Trigonal LaRhPoO6 from first principles

This crystal was derived from LaCoPoO6 (P312; itself a constructed crystal) by replacing Co by Rh.

The geometry is from HSE06 (our DFT code, 600 eV cutoff) under symmetry constraints. Single-point runs followed with revTPSS (VASP). Values from r2SCAN (our DFT code) and the machine-learned potential PET-MAD-S 1.6 follow a separate relaxation.

Computing times, on virtual CPUs of a shared Intel Xeon server
Method | k-points | One run
HSE06 (our DFT code) | 6×6×5 | 4.2 min on 6 CPUs
r2SCAN (our DFT code) | 6×6×5 | 3.4 min on 1 CPU
revTPSS (VASP) | 6×6×5 | not given
MGGAC (VASP) | 6×6×5 | not given
PET-MAD-S 1.6 | n/a | under 1 s on 1 CPU
One run is the wall time to compute the 9-atom cell from scratch, at fixed geometry with those k-points, plus any analysis of its bands, orbitals and charges, which differs between methods.

Spin-orbit coupling splits the 6p bands of Po by 2 eV or more, so the gaps, masses and densities of states of a method without it are rough.

The crystal is trigonal (P312). Its primitive cell in POSCAR format:
LaRhPoO6
1.0
-2.6675 4.6203 0
-2.6675 -4.6203 0
0 0 5.2071
O Rh La Po
6 1 1 1
Direct
0.0066 0.3651 0.7126
0.6349 0.6414 0.7126
0.3586 0.9934 0.7126
0.6349 0.9934 0.2874
0.3586 0.3651 0.2874
0.0066 0.6414 0.2874
0.3333 0.6667 0.5
0 0 0
0.6667 0.3333 0.5

La has 6 O at 2.44 Å; Po has 6 O at 2.06 Å; Rh has 6 O at 2.01 Å.

Property | Method and value
Band gap (eV) | HSE06 gives 2.13, r2SCAN gives 0.81, revTPSS gives 0.99
Formation energy (eV/atom) | HSE06 gives −1.589, r2SCAN gives −1.722
Volume per atom (Å³) | HSE06 gives 14.26, r2SCAN gives 14.48, PET-MAD-S 1.6 gives 14.49
Bulk modulus (GPa) | PET-MAD-S 1.6 gives 127
Harmonic-mean electron mass (m_e) | r2SCAN gives 1.466
Shear modulus (GPa) | PET-MAD-S 1.6 gives 46

In HSE06 the gap is indirect.

At 0 K, HSE06 finds no imaginary vibration at the zone centre.